Relaxed structures: F-43m InP(110) on R-3m Ca2PI(10-14)

3 cells of InP(110) on 2 of Ca2PI(10-14), with [1-10] along [1-210]; the film is strained by +3.0% and +0.7% in the plane and −1.0% along its normal. The learned potential PET-MAD placed the film on the substrate, for up to three pairs of terminations. DFT then relaxed up to 6 Å on each side of the interface, with the rest of the substrate held and the rest of the film rigid, and the same atoms of each slab alone.

The interface (24 Ca, 12 I, 33 In and 45 P atoms), relaxed in r2SCAN+rVV10:
114
Lattice="4.289 0 0 0 17.7756 0 0 0 53.76" pbc="T T F"
I 2.144 3.005 7.4
Ca 0 5.642 7.447
I 2.144 11.893 7.4
Ca 0 14.529 7.447
P 2.145 7.388 7.534
P 2.145 16.276 7.534
Ca 0 0.368 7.757
Ca 0 9.256 7.757
Ca 2.144 7.644 10.358
Ca 2.144 16.531 10.358
P 0 0.621 10.589
I 4.288 5.045 10.618
P 0 9.509 10.589
I 4.288 13.932 10.618
Ca 2.145 2.474 10.794
Ca 2.145 11.362 10.794
Ca 0 0.82 13.412
Ca 0 9.708 13.412
P 2.145 2.679 13.656
I 2.145 7.122 13.656
P 2.145 11.566 13.656
I 2.145 16.01 13.656
Ca 0 4.537 13.9
Ca 0 13.425 13.9
Ca 2.145 2.89 16.496
Ca 2.145 11.778 16.496
I 0 0.304 16.74
P 0 4.748 16.74
I 0 9.192 16.74
P 0 13.636 16.74
Ca 2.145 6.607 16.985
Ca 2.145 15.494 16.985
Ca 4.287 13.841 19.52
Ca 4.288 4.981 19.651
I 2.142 11.216 19.711
P 2.142 15.697 19.741
I 2.142 2.319 19.811
P 2.143 6.857 19.957
Ca 4.287 17.502 20.009
Ca 4.287 8.707 20.182
Ca 2.141 15.687 22.539
I 4.285 13.37 22.621
P 4.285 17.485 22.836
I 4.284 4.146 22.924
Ca 2.142 7.217 22.914
Ca 2.14 11.008 22.922
Ca 2.14 1.613 23.105
P 4.285 9.16 23.115
In 4.284 10.506 25.545
P 2.139 11.971 25.496
In 4.283 17.169 25.523
P 2.136 6.313 25.616
P 2.138 0.734 25.727
In 4.281 5.069 26.088
P 4.28 15.191 27.332
In 2.136 13.669 27.422
In 2.136 7.796 27.703
P 4.281 9.167 27.701
P 4.28 3.303 27.839
In 2.136 1.901 27.892
P 2.134 12.27 29.632
In 4.278 16.558 29.584
In 4.278 10.802 29.697
P 2.134 0.242 29.785
In 4.278 4.895 29.814
P 2.134 6.28 29.751
In 2.133 1.864 31.771
P 4.278 3.309 31.771
In 2.133 7.789 31.771
P 4.278 9.234 31.771
In 2.133 13.714 31.771
P 4.278 15.159 31.771
P 2.134 0.346 33.832
In 4.277 4.826 33.832
P 2.134 6.272 33.832
In 4.277 10.751 33.832
P 2.134 12.197 33.832
In 4.277 16.677 33.832
In 2.133 1.864 35.892
P 4.278 3.309 35.893
In 2.133 7.789 35.892
P 4.278 9.234 35.893
In 2.133 13.714 35.892
P 4.278 15.159 35.893
P 2.134 0.346 37.953
In 4.277 4.826 37.953
P 2.134 6.272 37.953
In 4.277 10.751 37.953
P 2.134 12.197 37.953
In 4.277 16.677 37.953
In 2.133 1.864 40.014
P 4.278 3.309 40.014
In 2.133 7.789 40.014
P 4.278 9.234 40.014
In 2.133 13.714 40.014
P 4.278 15.159 40.014
In 4.282 4.846 42.04
In 4.282 10.772 42.04
In 4.282 16.697 42.04
P 2.139 0.377 42.098
P 2.139 6.302 42.098
P 2.139 12.227 42.098
P 0 3.312 44.121
P 0 9.237 44.121
P 0 15.162 44.121
In 2.145 1.885 44.202
In 2.145 7.81 44.202
In 2.145 13.735 44.202
In 4.284 5.243 45.749
In 4.284 11.168 45.749
In 4.284 17.093 45.749
P 2.142 0.514 46.383
P 2.142 6.44 46.383
P 2.142 12.365 46.383

The strained slab of F-43m InP(110) alone (33 In and 33 P atoms), relaxed in r2SCAN+rVV10:
66
Lattice="4.289 0 0 0 17.7756 0 0 0 34.56" pbc="T T F"
P 2.128 0.524 6.774
P 2.127 6.45 6.775
P 2.126 12.374 6.775
In 4.271 5.255 7.42
In 4.27 11.179 7.42
In 4.273 17.104 7.419
In 2.128 1.877 8.956
P 4.272 3.317 9.048
In 2.127 7.802 8.956
P 4.271 9.242 9.049
In 2.127 13.727 8.956
P 4.271 15.167 9.049
P 2.126 0.38 11.077
In 4.27 4.85 11.125
P 2.125 6.305 11.077
In 4.27 10.776 11.125
P 2.126 12.23 11.077
In 4.27 16.701 11.124
In 2.123 1.87 13.16
P 4.269 3.315 13.16
In 2.123 7.795 13.16
P 4.269 9.24 13.16
In 2.123 13.72 13.16
P 4.269 15.165 13.16
P 2.124 0.352 15.221
In 4.268 4.832 15.22
P 2.124 6.277 15.221
In 4.268 10.757 15.22
P 2.124 12.203 15.221
In 4.268 16.683 15.22
In 2.123 1.87 17.281
P 4.269 3.315 17.281
In 2.123 7.795 17.281
P 4.269 9.24 17.281
In 2.123 13.72 17.281
P 4.269 15.165 17.281
P 2.124 0.352 19.342
In 4.268 4.832 19.342
P 2.124 6.277 19.342
In 4.268 10.757 19.342
P 2.124 12.203 19.342
In 4.268 16.683 19.342
In 2.123 1.87 21.402
P 4.269 3.315 21.402
In 2.123 7.795 21.402
P 4.269 9.24 21.402
In 2.123 13.72 21.402
P 4.269 15.165 21.402
In 4.273 4.852 23.428
In 4.273 10.778 23.428
In 4.273 16.703 23.428
P 2.129 0.383 23.486
P 2.129 6.308 23.486
P 2.129 12.233 23.486
P 4.279 3.318 25.51
P 4.279 9.243 25.51
P 4.279 15.168 25.51
In 2.135 1.891 25.591
In 2.135 7.816 25.591
In 2.135 13.741 25.591
In 4.274 5.249 27.137
In 4.274 11.174 27.137
In 4.274 17.099 27.137
P 2.132 0.52 27.772
P 2.132 6.446 27.772
P 2.132 12.371 27.772
